Relaxed point defects in Ga2SSe (Pnma)

Each is one defect in a periodic cell, named by the atoms that it adds and removes. Nearby atoms may have rearranged, and its site needn't be the most stable one. Unless it was free, the lattice is the bulk crystal's, which may come from another functional.

One Ga vacancy (Ga31S16Se16, charge +1, atomic moments summing to 1.3 μB), relaxed in r2SCAN+rVV10:
63
Lattice="0 7.3321 -6.3454 0 -7.3321 -6.3454 -15.9543 0 0" pbc="T T T"
Ga -11.044 0.92 -11.758
S -13.223 0.919 -10.701
Ga -5.158 -2.755 -10.068
S -14.268 -2.693 -10.147
Ga -5.163 0.918 -10.068
Se -9.61 -2.842 -9.958
Ga -2.711 -2.749 -10.027
Ga -2.732 0.919 -10.028
Se -9.484 0.919 -9.906
Ga -13.041 -0.952 -9.162
Ga -13.042 2.79 -9.163
Se -6.351 -0.921 -8.985
S -1.692 -0.911 -8.995
S -1.692 2.748 -8.996
Se -6.351 2.758 -8.985
Ga -10.634 -0.961 -8.838
Ga -10.635 2.797 -8.838
Se -14.396 -0.845 -7.099
Se -14.395 2.684 -7.099
Se -14.445 -4.63 -6.936
Ga -2.72 -4.587 -6.895
Ga -2.719 -0.919 -6.903
Ga -2.719 2.756 -6.903
Ga -2.718 6.423 -6.895
Se -14.445 6.468 -6.935
Ga -5.157 -4.585 -6.845
Ga -5.16 -0.923 -6.843
Ga -5.159 2.759 -6.844
Ga -5.154 6.422 -6.846
S -10.122 -4.682 -6.68
S -9.697 -0.945 -6.741
S -9.698 2.783 -6.741
S -10.122 6.523 -6.68
Ga -13.335 -2.743 -5.937
Ga -13.218 0.918 -5.89
Ga -13.334 4.582 -5.937
S -6.197 -6.415 -5.813
Se -1.519 -6.414 -5.81
S -6.194 -2.753 -5.811
Se -1.515 -2.753 -5.828
Ga -10.777 0.919 -5.776
S -6.181 0.918 -5.811
Se -1.533 0.919 -5.828
S -6.193 4.59 -5.812
Se -1.514 4.588 -5.828
Ga -10.898 -2.684 -5.73
Ga -10.898 4.523 -5.731
S -14.269 -2.801 -3.801
S -14.336 0.919 -3.843
Ga -5.157 -2.741 -3.723
Ga -2.711 -2.746 -3.681
Ga -5.157 0.919 -3.715
Ga -2.715 0.918 -3.678
Se -9.611 -2.652 -3.611
Se -9.657 0.919 -3.58
Ga -13.381 -0.912 -2.723
Ga -13.38 2.749 -2.724
Ga -10.945 -0.874 -2.553
Se -6.36 -0.912 -2.638
S -1.68 -0.914 -2.642
Ga -10.944 2.714 -2.553
Se -6.362 2.749 -2.637
S -1.682 2.751 -2.642

One Ga vacancy (Ga31S16Se16, charge -1), relaxed in r2SCAN+rVV10:
63
Lattice="0 7.3321 -6.3454 0 -7.3321 -6.3454 -15.9543 0 0" pbc="T T T"
Se -10.135 0.919 -10.391
Se -9.468 -2.688 -10.121
S -14.293 -2.769 -10.025
Ga -5.182 -2.746 -10.026
Ga -2.739 -2.747 -9.982
S -14.205 0.92 -10.027
Ga -5.151 0.917 -10.042
Ga -2.709 0.918 -10.002
Ga -10.885 -0.984 -9.032
Ga -13.311 -0.889 -9.002
Se -6.381 -0.9 -8.963
Ga -13.311 2.73 -9.004
Se -6.38 2.735 -8.963
Ga -10.885 2.821 -9.029
S -1.699 -0.918 -8.947
S -1.699 2.754 -8.948
S -9.7 -0.889 -7.005
S -9.697 2.726 -7.004
S -9.981 -4.691 -6.938
Ga -2.74 -0.922 -6.857
Ga -2.74 2.758 -6.858
S -9.981 6.528 -6.937
Ga -5.18 -4.589 -6.809
Ga -2.739 -4.599 -6.85
Se -14.433 -0.962 -6.818
Ga -5.179 -0.914 -6.821
Se -14.43 2.801 -6.819
Ga -5.179 2.75 -6.821
Ga -5.18 6.425 -6.808
Ga -2.739 6.436 -6.85
Se -13.757 -4.828 -6.702
Se -13.753 6.667 -6.702
Ga -11.625 -6.413 -6.123
Ga -10.714 -2.712 -5.9
Ga -10.763 0.919 -5.935
Ga -10.712 4.549 -5.9
S -6.226 -6.414 -5.772
Se -1.49 -6.414 -5.791
Se -1.539 -2.762 -5.781
S -6.211 -2.747 -5.779
Ga -13.224 0.919 -5.803
S -6.21 0.918 -5.778
Se -1.554 0.918 -5.773
S -6.212 4.583 -5.779
Se -1.54 4.597 -5.782
Ga -13.133 -2.698 -5.724
Ga -13.131 4.537 -5.723
Se -9.471 -2.807 -3.776
Se -9.504 0.921 -3.824
Ga -5.182 -2.75 -3.68
S -14.296 -2.723 -3.68
S -14.204 0.919 -3.68
Ga -5.187 0.92 -3.676
Ga -2.739 -2.748 -3.637
Ga -2.748 0.918 -3.632
Ga -10.705 -0.954 -2.79
Ga -10.707 2.794 -2.791
Ga -13.128 -0.944 -2.719
Ga -13.129 2.783 -2.719
Se -6.389 -0.918 -2.6
S -1.705 -0.913 -2.599
S -1.706 2.749 -2.6
Se -6.391 2.756 -2.6

One Ga vacancy (Ga31S16Se16, charge -3), relaxed in r2SCAN+rVV10:
63
Lattice="0 7.3321 -6.3454 0 -7.3321 -6.3454 -15.9543 0 0" pbc="T T T"
S -14.192 -2.708 -10.093
Se -9.566 -2.723 -10.105
S -14.226 0.922 -10.083
Se -9.57 0.919 -10.09
Ga -2.752 -2.753 -10
Ga -5.192 -2.75 -10.026
Ga -5.187 0.917 -10.03
Ga -2.744 0.918 -10
Ga -13.208 -0.822 -9.074
Ga -13.207 2.664 -9.073
Ga -10.757 -0.865 -9.009
Se -6.405 -0.913 -8.958
S -1.717 -0.918 -8.959
Ga -10.756 2.703 -9.009
Se -6.403 2.748 -8.958
S -1.715 2.753 -8.96
Se -14.325 -4.664 -6.894
S -9.701 -4.551 -6.941
Ga -2.73 -4.589 -6.856
Se -14.356 -0.927 -6.879
S -9.706 -0.904 -6.899
Ga -2.743 -0.923 -6.861
S -9.708 2.743 -6.898
Se -14.358 2.768 -6.878
Ga -2.741 2.758 -6.862
S -9.702 6.391 -6.941
Ga -2.73 6.424 -6.856
Se -14.327 6.502 -6.893
Ga -5.176 -4.583 -6.821
Ga -5.183 -0.919 -6.826
Ga -5.182 2.753 -6.825
Ga -5.176 6.417 -6.821
Ga -11.488 -6.414 -5.9
Ga -13.193 -2.842 -5.872
Ga -10.753 -2.787 -5.927
Ga -10.752 0.918 -5.878
Ga -10.754 4.626 -5.927
Ga -13.194 4.682 -5.87
S -6.213 -6.415 -5.785
Se -1.515 -6.415 -5.78
Se -1.527 -2.751 -5.787
S -6.216 -2.75 -5.783
Ga -13.183 0.921 -5.827
S -6.215 0.918 -5.785
Se -1.547 0.917 -5.785
S -6.216 4.584 -5.784
Se -1.527 4.585 -5.786
Se -9.567 -2.767 -3.759
S -14.19 -2.783 -3.749
Ga -5.189 -2.748 -3.681
Ga -2.749 -2.744 -3.655
S -14.178 0.92 -3.732
Se -9.583 0.921 -3.726
Ga -5.196 0.917 -3.68
Ga -2.759 0.917 -3.648
Ga -10.76 -0.953 -2.623
Ga -13.204 -0.948 -2.639
Se -6.405 -0.917 -2.605
S -1.714 -0.912 -2.615
S -1.714 2.747 -2.616
Ga -13.204 2.789 -2.641
Ga -10.76 2.795 -2.622
Se -6.405 2.751 -2.605

One Ga vacancy (Ga31S16Se16, charge -2, atomic moments summing to 0.7 μB), loosely relaxed in r2SCAN+rVV10:
63
Lattice="0 7.3321 -6.3454 0 -7.3321 -6.3454 -15.9543 0 0" pbc="T T T"
Se -9.802 0.921 -10.203
S -14.261 -2.721 -10.075
Se -9.508 -2.721 -10.095
S -14.067 0.92 -10.122
Ga -5.188 -2.751 -10.029
Ga -2.744 -2.746 -9.997
Ga -5.173 0.917 -10.045
Ga -2.728 0.918 -10.006
Ga -13.219 -0.878 -9.036
Ga -10.781 -0.928 -8.989
Se -6.394 -0.907 -8.966
S -1.705 -0.916 -8.958
Ga -13.219 2.718 -9.036
Se -6.394 2.743 -8.967
Ga -10.782 2.768 -8.989
S -1.705 2.751 -8.957
S -9.922 -4.637 -6.902
Ga -2.729 -4.594 -6.856
Se -14.407 -0.926 -6.877
S -9.679 -0.902 -6.917
Ga -2.743 -0.92 -6.865
S -9.682 2.741 -6.916
Se -14.407 2.766 -6.877
Ga -2.743 2.755 -6.865
Ga -2.729 6.428 -6.855
S -9.923 6.478 -6.901
Se -14.039 -4.743 -6.821
Ga -5.174 -4.589 -6.818
Ga -5.185 -0.918 -6.826
Ga -5.185 2.752 -6.826
Ga -5.175 6.425 -6.819
Se -14.039 6.582 -6.821
Ga -11.581 -6.41 -5.936
Ga -10.757 -2.728 -5.883
Ga -10.745 0.919 -5.888
Ga -10.756 4.569 -5.882
S -6.228 -6.414 -5.786
Se -1.496 -6.415 -5.787
Ga -13.187 -2.754 -5.814
S -6.215 -2.754 -5.786
Se -1.531 -2.751 -5.789
Ga -13.196 0.919 -5.834
S -6.212 0.917 -5.78
Se -1.547 0.918 -5.786
Ga -13.186 4.593 -5.815
S -6.214 4.589 -5.786
Se -1.53 4.585 -5.789
Se -9.507 -2.771 -3.751
S -14.262 -2.772 -3.729
Ga -2.743 -2.751 -3.651
Ga -5.188 -2.746 -3.685
S -14.197 0.919 -3.736
Se -9.547 0.919 -3.747
Ga -5.192 0.918 -3.677
Ga -2.75 0.917 -3.645
Ga -13.188 -0.959 -2.706
Ga -10.76 -0.954 -2.704
Ga -13.188 2.798 -2.707
Ga -10.76 2.793 -2.704
Se -6.401 -0.916 -2.603
S -1.709 -0.915 -2.613
Se -6.401 2.751 -2.602
S -1.709 2.751 -2.614

One Se vacancy (Ga32S16Se15, charge +2), relaxed in r2SCAN+rVV10:
63
Lattice="0 7.3321 -6.3454 0 -7.3321 -6.3454 -15.9543 0 0" pbc="T T T"
S -14.21 -2.763 -10.095
Se -9.488 -2.688 -10.083
S -14.269 0.917 -10.088
Ga -5.191 -2.744 -10.032
Ga -2.752 -2.747 -9.978
Ga -5.178 0.917 -10.037
Ga -2.743 0.914 -9.979
Ga -13.308 -0.909 -9.044
Se -6.4 -0.905 -8.963
Ga -13.31 2.745 -9.048
Se -6.402 2.739 -8.961
S -1.704 -0.919 -8.946
S -1.705 2.748 -8.948
Ga -10.881 -1.177 -8.839
Ga -10.883 3.01 -8.838
Se -14.413 -4.556 -6.942
S -9.664 -4.617 -6.885
Ga -2.763 -4.587 -6.861
Se -14.408 -0.919 -6.888
S -9.676 -0.92 -6.924
Ga -2.763 -0.916 -6.862
Se -14.407 2.75 -6.892
Ga -2.764 2.748 -6.864
S -9.678 2.756 -6.922
Se -14.409 6.393 -6.941
Ga -2.764 6.418 -6.859
S -9.661 6.451 -6.885
Ga -5.2 -4.585 -6.807
Ga -5.201 -0.918 -6.818
Ga -5.201 2.75 -6.817
Ga -5.2 6.415 -6.809
Ga -10.906 -6.416 -6.205
Ga -10.743 -2.782 -5.863
Ga -10.754 0.918 -5.885
Ga -10.745 4.619 -5.861
Ga -13.333 -6.412 -5.848
S -6.24 -6.417 -5.774
Se -1.553 -6.416 -5.781
Ga -13.186 -2.759 -5.844
Se -1.564 -2.751 -5.783
S -6.238 -2.75 -5.774
Ga -13.186 0.916 -5.837
S -6.233 0.916 -5.779
Se -1.563 0.917 -5.779
Ga -13.187 4.591 -5.845
S -6.241 4.582 -5.776
Se -1.565 4.581 -5.782
S -14.215 -2.734 -3.752
Se -9.485 0.917 -3.776
Se -9.492 -2.81 -3.736
Ga -5.189 -2.757 -3.684
S -14.196 0.916 -3.739
Ga -5.19 0.914 -3.688
Ga -2.751 -2.754 -3.633
Ga -2.751 0.916 -3.631
Ga -13.162 -0.908 -2.712
Ga -10.703 -0.901 -2.684
Ga -13.163 2.74 -2.711
Ga -10.703 2.736 -2.686
Se -6.393 -0.92 -2.611
S -1.715 -0.92 -2.601
Se -6.39 2.75 -2.61
S -1.714 2.751 -2.603

One Se vacancy (Ga32S16Se15, charge -2), loosely relaxed in r2SCAN+rVV10:
63
Lattice="0 7.3321 -6.3454 0 -7.3321 -6.3454 -15.9543 0 0" pbc="T T T"
S -14.307 0.822 -10.162
S -14.228 -2.79 -10.139
Se -9.6 -2.511 -10.059
Ga -5.241 -2.739 -10.035
Ga -2.8 -2.746 -9.992
Ga -5.216 0.922 -10.031
Ga -2.782 0.916 -9.989
Ga -10.66 1.958 -9.485
Ga -13.036 2.566 -9.167
Ga -13.136 -0.949 -9.075
Se -6.442 -0.899 -8.959
Se -6.453 2.734 -8.959
S -1.761 -0.92 -8.945
Ga -10.694 -0.504 -8.876
S -1.767 2.756 -8.949
Se -14.281 2.709 -6.982
Se -14.409 6.365 -6.979
Se -14.404 -4.555 -6.944
Ga -2.801 -4.58 -6.852
S -9.676 -4.481 -6.948
Se -14.372 -0.923 -6.891
Ga -2.802 -0.914 -6.852
S -9.719 2.753 -6.948
Ga -2.807 2.751 -6.855
Ga -2.803 6.412 -6.854
Ga -5.239 -4.577 -6.816
S -9.662 -0.89 -6.792
Ga -5.242 -0.912 -6.815
Ga -5.25 2.752 -6.817
Ga -5.245 6.419 -6.814
S -9.731 6.546 -6.788
Ga -13.156 -6.445 -5.909
Ga -13.127 -2.762 -5.853
Ga -13.139 4.573 -5.876
Ga -10.693 4.605 -5.904
S -6.271 -6.409 -5.771
Se -1.59 -6.417 -5.788
Ga -10.686 -2.717 -5.799
S -6.276 -2.747 -5.779
Se -1.598 -2.745 -5.772
Ga -13.109 0.894 -5.844
S -6.275 0.918 -5.777
Se -1.595 0.921 -5.778
Ga -10.674 0.99 -5.844
S -6.281 4.588 -5.779
Se -1.587 4.579 -5.783
Ga -10.709 -6.139 -5.611
S -14.116 -2.824 -3.742
Ga -5.26 -2.75 -3.678
S -14.157 0.893 -3.743
Ga -5.252 0.918 -3.678
Se -9.556 0.973 -3.664
Se -9.607 -2.917 -3.629
Ga -2.82 -2.751 -3.641
Ga -2.816 0.918 -3.645
Ga -13.114 -0.965 -2.712
Ga -13.159 2.764 -2.716
Ga -10.721 2.903 -2.654
Ga -10.675 -0.944 -2.566
Se -6.459 -0.915 -2.602
S -1.78 -0.917 -2.61
S -1.775 2.748 -2.607
Se -6.443 2.762 -2.609

One Se vacancy (Ga32S16Se15, charge +1, atomic moments summing to 0.6 μB), relaxed in r2SCAN+rVV10:
63
Lattice="0 7.3321 -6.3454 0 -7.3321 -6.3454 -15.9543 0 0" pbc="T T T"
S -14.166 -2.765 -10.094
Se -9.586 -2.656 -10.07
S -14.379 0.916 -10.085
Ga -5.209 -2.745 -10.035
Ga -2.771 -2.748 -9.984
Ga -5.187 0.914 -10.032
Ga -2.755 0.918 -9.989
Ga -13.276 -0.868 -9.076
Ga -10.797 -0.715 -9.087
Ga -10.797 2.548 -9.086
Ga -13.277 2.7 -9.076
Se -6.409 -0.907 -8.961
S -1.724 -0.917 -8.954
Se -6.407 2.739 -8.964
S -1.722 2.751 -8.952
S -9.727 -0.87 -6.995
S -9.727 2.703 -6.995
Se -14.379 -4.565 -6.918
Ga -2.765 -4.58 -6.858
Se -14.379 -0.901 -6.904
Ga -2.764 -0.919 -6.862
Se -14.379 2.733 -6.904
Ga -2.764 2.753 -6.861
Se -14.379 6.398 -6.92
Ga -2.766 6.412 -6.86
S -9.705 -4.634 -6.825
Ga -5.202 -4.582 -6.815
Ga -5.201 -0.914 -6.822
Ga -5.201 2.746 -6.823
Ga -5.202 6.416 -6.813
S -9.706 6.467 -6.825
Ga -13.158 -2.735 -5.857
Ga -10.725 -2.729 -5.909
Ga -10.722 0.916 -5.86
Ga -13.159 4.568 -5.857
Ga -10.725 4.562 -5.908
Ga -13.306 -6.416 -5.785
Ga -10.835 -6.416 -5.804
S -6.234 -6.414 -5.773
Se -1.563 -6.417 -5.789
S -6.238 -2.747 -5.786
Se -1.564 -2.749 -5.775
Ga -13.159 0.916 -5.807
S -6.23 0.916 -5.778
Se -1.568 0.917 -5.784
S -6.237 4.578 -5.786
Se -1.563 4.582 -5.776
Se -9.587 -2.844 -3.725
Ga -5.209 -2.753 -3.69
S -14.166 -2.735 -3.748
S -14.207 0.917 -3.724
Se -9.485 0.916 -3.732
Ga -5.205 0.917 -3.681
Ga -2.771 -2.752 -3.638
Ga -2.768 0.916 -3.641
Ga -13.141 -0.898 -2.696
Ga -13.141 2.731 -2.695
Ga -10.7 -0.913 -2.627
Se -6.405 -0.921 -2.606
S -1.732 -0.918 -2.607
Ga -10.7 2.746 -2.628
Se -6.406 2.755 -2.608
S -1.733 2.75 -2.607

One S vacancy (Ga32S15Se16, charge +2), relaxed in r2SCAN+rVV10:
63
Lattice="0 7.3321 -6.3454 0 -7.3321 -6.3454 -15.9543 0 0" pbc="T T T"
S -14.269 -2.779 -10.081
Se -9.529 -2.776 -10.102
Se -9.519 0.921 -10.088
Ga -2.781 -2.752 -9.978
Ga -5.218 -2.749 -10.027
Ga -5.225 0.917 -10.028
Ga -2.793 0.916 -9.973
Ga -10.63 -0.929 -9.016
Ga -10.63 2.77 -9.014
Ga -13.044 -1.283 -8.859
Se -6.424 -0.916 -8.947
S -1.745 -0.917 -8.944
Se -6.424 2.75 -8.947
S -1.746 2.748 -8.945
Ga -13.043 3.124 -8.854
Se -14.444 -4.593 -6.874
S -9.693 -4.563 -6.93
Ga -2.79 -4.583 -6.85
Se -14.439 -0.915 -6.947
S -9.709 -0.914 -6.903
Ga -2.788 -0.913 -6.853
Ga -2.789 2.745 -6.853
Se -14.439 2.752 -6.945
S -9.707 2.75 -6.902
Se -14.445 6.428 -6.873
S -9.694 6.4 -6.931
Ga -2.789 6.415 -6.851
Ga -5.229 -4.585 -6.801
Ga -5.227 -0.917 -6.802
Ga -5.227 2.751 -6.802
Ga -5.229 6.416 -6.799
Ga -13.045 -6.415 -6.226
Ga -10.622 -6.413 -5.896
Ga -10.741 -2.753 -5.879
Ga -13.196 0.918 -5.858
Ga -10.759 0.919 -5.881
Ga -10.742 4.589 -5.881
S -6.275 -6.416 -5.769
Se -1.587 -6.416 -5.765
Ga -13.186 -2.759 -5.826
S -6.265 -2.75 -5.769
Se -1.582 -2.748 -5.776
S -6.263 0.917 -5.771
Se -1.574 0.916 -5.776
Ga -13.186 4.595 -5.825
S -6.268 4.582 -5.768
Se -1.582 4.58 -5.777
Se -9.525 -2.719 -3.756
S -14.283 0.918 -3.772
Se -9.554 0.92 -3.75
Ga -5.218 -2.751 -3.681
S -14.267 -2.714 -3.737
Ga -5.216 0.916 -3.682
Ga -2.781 -2.747 -3.632
Ga -2.777 0.916 -3.633
Ga -13.206 -0.859 -2.719
Ga -10.75 -0.9 -2.671
Ga -13.208 2.696 -2.72
Ga -10.752 2.737 -2.67
Se -6.417 -0.917 -2.6
S -1.74 -0.916 -2.596
Se -6.418 2.749 -2.602
S -1.741 2.749 -2.595

One S vacancy (Ga32S15Se16, charge -2), loosely relaxed in r2SCAN+rVV10:
63
Lattice="0 7.3321 -6.3454 0 -7.3321 -6.3454 -15.9543 0 0" pbc="T T T"
Ga -13.276 0.918 -11.304
S -14.232 -2.915 -10.154
Se -9.54 -2.779 -10.063
Ga -5.196 -2.753 -10.026
Ga -2.758 -2.755 -10.001
Se -9.496 0.919 -9.977
Ga -5.215 0.916 -10.027
Ga -2.782 0.917 -9.994
Ga -13.239 -0.862 -9.474
Ga -13.242 2.699 -9.474
Ga -10.803 -0.945 -8.962
S -1.736 -0.913 -8.964
S -1.735 2.746 -8.964
Ga -10.806 2.78 -8.961
Se -6.405 -0.923 -8.949
Se -6.405 2.756 -8.949
Se -14.341 -0.872 -7.151
Se -14.341 2.709 -7.148
Ga -2.742 -4.58 -6.854
S -9.665 -0.923 -6.871
Ga -2.75 -0.916 -6.858
Ga -2.75 2.749 -6.857
S -9.666 2.76 -6.869
Ga -2.743 6.413 -6.854
Se -14.33 -4.662 -6.825
S -9.785 -4.611 -6.834
Ga -5.183 -4.582 -6.816
Ga -5.19 -0.916 -6.815
Ga -5.19 2.748 -6.815
S -9.786 6.449 -6.835
Ga -5.184 6.416 -6.816
Se -14.33 6.5 -6.824
Ga -13.18 0.918 -5.964
Ga -13.234 -2.692 -5.941
Ga -10.784 -2.718 -5.854
Ga -10.734 0.918 -5.889
Ga -13.234 4.53 -5.942
Ga -10.784 4.556 -5.854
S -6.227 -6.415 -5.786
Se -1.545 -6.416 -5.769
S -6.223 -2.751 -5.779
Se -1.535 -2.746 -5.787
S -6.229 0.916 -5.777
Se -1.541 0.916 -5.786
S -6.223 4.584 -5.779
Se -1.535 4.578 -5.787
Ga -10.901 -6.414 -5.682
S -14.233 -2.579 -3.809
S -14.181 0.919 -3.813
Se -9.541 -2.719 -3.717
Ga -5.195 -2.747 -3.681
Ga -2.757 -2.744 -3.656
Se -9.577 0.919 -3.706
Ga -5.195 0.917 -3.682
Ga -2.757 0.916 -3.65
Ga -13.203 -0.873 -2.658
Ga -13.203 2.711 -2.658
Ga -10.772 -0.919 -2.605
Se -6.401 -0.913 -2.604
S -1.724 -0.916 -2.61
Se -6.401 2.746 -2.603
S -1.724 2.748 -2.611
Ga -10.773 2.756 -2.604

One interstitial Ga atom (Ga33S16Se16, charge -1), loosely relaxed in r2SCAN+rVV10:
65
Lattice="0 7.3321 -6.3454 0 -7.3321 -6.3454 -15.9543 0 0" pbc="T T T"
Ga -15.881 -0.723 -10.965
Ga -5.273 -2.681 -10.114
Ga -2.853 -2.682 -10.087
S -14.417 -2.564 -10.128
S -14.013 0.946 -10.06
Ga -5.285 1.009 -10.108
Ga -2.864 1.046 -10.093
Se -9.52 0.803 -9.952
Se -9.546 -2.971 -9.911
Ga -13.107 -0.975 -9.013
Se -6.442 -0.844 -9.022
S -1.858 -0.808 -9.028
Ga -13.084 2.8 -8.958
Se -6.467 2.84 -9.028
S -1.785 2.837 -9.047
Ga -10.691 -1.098 -8.943
Ga -10.667 2.687 -8.909
Ga -2.912 -4.419 -7.006
Ga -2.844 2.803 -6.967
Ga -2.836 6.53 -6.973
Se -14.311 -4.6 -6.948
Ga -5.325 -4.428 -6.922
Se -14.299 -0.961 -6.874
Ga -2.859 -0.837 -6.877
Ga -5.268 2.822 -6.894
Se -14.213 6.42 -6.933
Ga -5.253 6.511 -6.891
S -9.679 -0.988 -6.85
Ga -5.285 -0.838 -6.849
Se -14.328 2.733 -6.849
S -9.668 2.699 -6.812
S -9.651 6.328 -6.809
S -9.397 -4.605 -6.688
Ga -12.993 -6.347 -5.94
S -6.281 -6.317 -5.868
Se -1.689 -6.249 -5.917
Se -1.605 -2.668 -5.88
Se -1.595 1.012 -5.878
S -6.286 4.673 -5.87
Se -1.652 4.671 -5.904
Ga -10.581 -6.422 -5.83
Ga -13.094 -2.832 -5.822
Ga -10.642 -2.849 -5.801
S -6.367 -2.647 -5.827
Ga -13.125 0.885 -5.766
Ga -10.687 0.854 -5.786
S -6.321 1.016 -5.847
Ga -13.123 4.548 -5.719
Ga -10.689 4.493 -5.691
Ga -5.254 -2.671 -3.776
Ga -2.82 -2.661 -3.754
Se -9.326 0.767 -3.776
Ga -5.248 1.002 -3.776
Ga -2.817 1.01 -3.751
S -14.141 -2.789 -3.723
S -14.228 0.835 -3.738
Se -9.495 -2.82 -3.636
Ga -13.058 2.775 -2.857
Ga -13.062 -0.897 -2.77
Se -6.428 -0.838 -2.683
S -1.788 -0.826 -2.708
Se -6.487 2.822 -2.72
S -1.79 2.855 -2.709
Ga -10.643 -0.906 -2.583
Ga -10.712 2.27 -2.321

One interstitial Ga atom (Ga33S16Se16, charge -3), relaxed in r2SCAN+rVV10:
65
Lattice="0 7.3321 -6.3454 0 -7.3321 -6.3454 -15.9543 0 0" pbc="T T T"
Se -9.141 0.914 -10.614
S -14.394 -2.769 -10.146
Se -9.677 -2.58 -10.07
S -14.36 0.924 -10.13
Ga -2.7 0.921 -10.141
Ga -2.711 -2.709 -10.023
Ga -5.157 -2.644 -9.95
Ga -13.216 -0.938 -9.147
Ga -13.22 2.792 -9.144
S -1.633 -0.95 -8.96
S -1.645 2.797 -8.954
Ga -10.817 -0.387 -8.934
Ga -10.824 2.225 -8.924
Se -6.397 -0.914 -8.798
Se -6.378 2.717 -8.801
Ga -4.63 0.889 -8.727
Se -14.411 -4.559 -6.982
S -10.008 -4.512 -7.008
Se -14.445 -0.879 -6.976
Ga -2.891 -0.755 -6.996
Se -14.452 2.724 -6.974
S -10.013 6.35 -7.011
Se -14.411 6.401 -6.98
Ga -7.941 -6.421 -6.875
Ga -2.653 -4.497 -6.904
S -9.748 -0.925 -6.865
Ga -2.827 2.688 -6.944
S -9.746 2.765 -6.862
Ga -2.649 6.364 -6.912
Ga -5.062 -4.565 -6.766
Ga -5.058 6.366 -6.775
Ga -5.272 -1.063 -6.627
Ga -5.236 2.829 -6.649
Ga -10.897 -6.412 -5.881
Se -1.455 -6.4 -5.934
Ga -13.199 0.924 -5.908
Ga -10.754 0.919 -5.864
Ga -13.314 -6.41 -5.83
Ga -13.295 -2.69 -5.849
Ga -10.871 -2.692 -5.829
Se -1.537 -2.664 -5.824
Se -1.603 0.926 -5.775
Ga -13.293 4.532 -5.849
Ga -10.87 4.529 -5.828
Se -1.512 4.548 -5.807
S -5.724 -6.437 -5.616
S -6.313 -2.936 -5.63
S -6.212 0.909 -5.647
S -6.274 4.709 -5.649
S -14.404 -2.716 -3.805
S -14.301 0.922 -3.821
Se -9.683 -2.921 -3.724
Ga -2.712 -2.776 -3.695
Se -9.61 0.917 -3.695
Ga -5.157 -2.872 -3.606
Ga -5.191 0.909 -3.579
Ga -2.76 0.918 -3.628
Ga -10.853 -1.023 -2.813
Ga -13.275 -0.93 -2.819
Ga -13.27 2.771 -2.817
Ga -10.849 2.859 -2.81
S -1.679 -0.925 -2.672
S -1.686 2.764 -2.669
Se -6.347 -0.979 -2.545
Se -6.345 2.796 -2.543

One interstitial Ga atom (Ga33S16Se16, charge -4, atomic moments summing to 0.5 μB), loosely relaxed in r2SCAN+rVV10:
65
Lattice="0 7.3321 -6.3454 0 -7.3321 -6.3454 -15.9543 0 0" pbc="T T T"
Se -8.921 0.944 -10.781
S -14.448 -2.761 -10.135
Se -9.666 -2.59 -10.091
Ga -2.71 0.918 -10.147
Ga -2.712 -2.708 -10.036
Ga -5.156 -2.649 -9.958
S -14.299 0.912 -10.044
Ga -13.163 2.834 -9.059
Ga -13.168 -1.018 -9.035
S -1.637 -0.955 -8.963
Ga -10.737 -0.404 -9.036
Ga -10.724 2.244 -9.032
S -1.653 2.798 -8.955
Se -6.394 -0.914 -8.803
Se -6.38 2.705 -8.807
Ga -4.624 0.884 -8.713
S -10.034 -4.494 -7.036
Ga -2.894 -0.766 -6.995
S -10.024 6.346 -7.032
Ga -7.954 -6.399 -6.895
Se -14.383 -4.578 -6.932
Ga -2.653 -4.496 -6.916
Se -14.525 -0.878 -6.911
S -9.771 -0.896 -6.867
Se -14.501 2.725 -6.923
S -9.778 2.748 -6.861
Ga -2.838 2.687 -6.946
Se -14.384 6.425 -6.934
Ga -2.65 6.355 -6.931
Ga -5.06 -4.566 -6.796
Ga -5.056 6.366 -6.799
Ga -5.247 2.838 -6.653
Ga -5.275 -1.078 -6.631
Se -1.464 -6.406 -5.938
Ga -10.885 -2.657 -5.857
Ga -13.249 0.918 -5.869
Ga -10.801 0.922 -5.857
Ga -10.841 -6.409 -5.837
Ga -13.31 -2.667 -5.823
Se -1.531 -2.669 -5.831
Se -1.617 0.924 -5.773
Ga -13.306 4.52 -5.82
Ga -10.881 4.515 -5.848
Se -1.51 4.548 -5.818
Ga -13.265 -6.411 -5.735
S -6.209 0.904 -5.657
S -6.274 4.717 -5.657
S -5.674 -6.437 -5.641
S -6.316 -2.951 -5.641
S -14.439 -2.737 -3.784
S -14.321 0.921 -3.777
Se -9.674 -2.89 -3.749
Ga -2.719 -2.781 -3.706
Se -9.673 0.924 -3.699
Ga -5.165 -2.875 -3.613
Ga -5.204 0.904 -3.583
Ga -2.769 0.917 -3.625
Ga -13.3 -0.961 -2.805
Ga -10.891 -1.05 -2.824
Ga -13.301 2.806 -2.805
Ga -10.892 2.901 -2.827
S -1.674 -0.929 -2.688
S -1.683 2.763 -2.678
Se -6.359 -0.987 -2.556
Se -6.357 2.796 -2.56
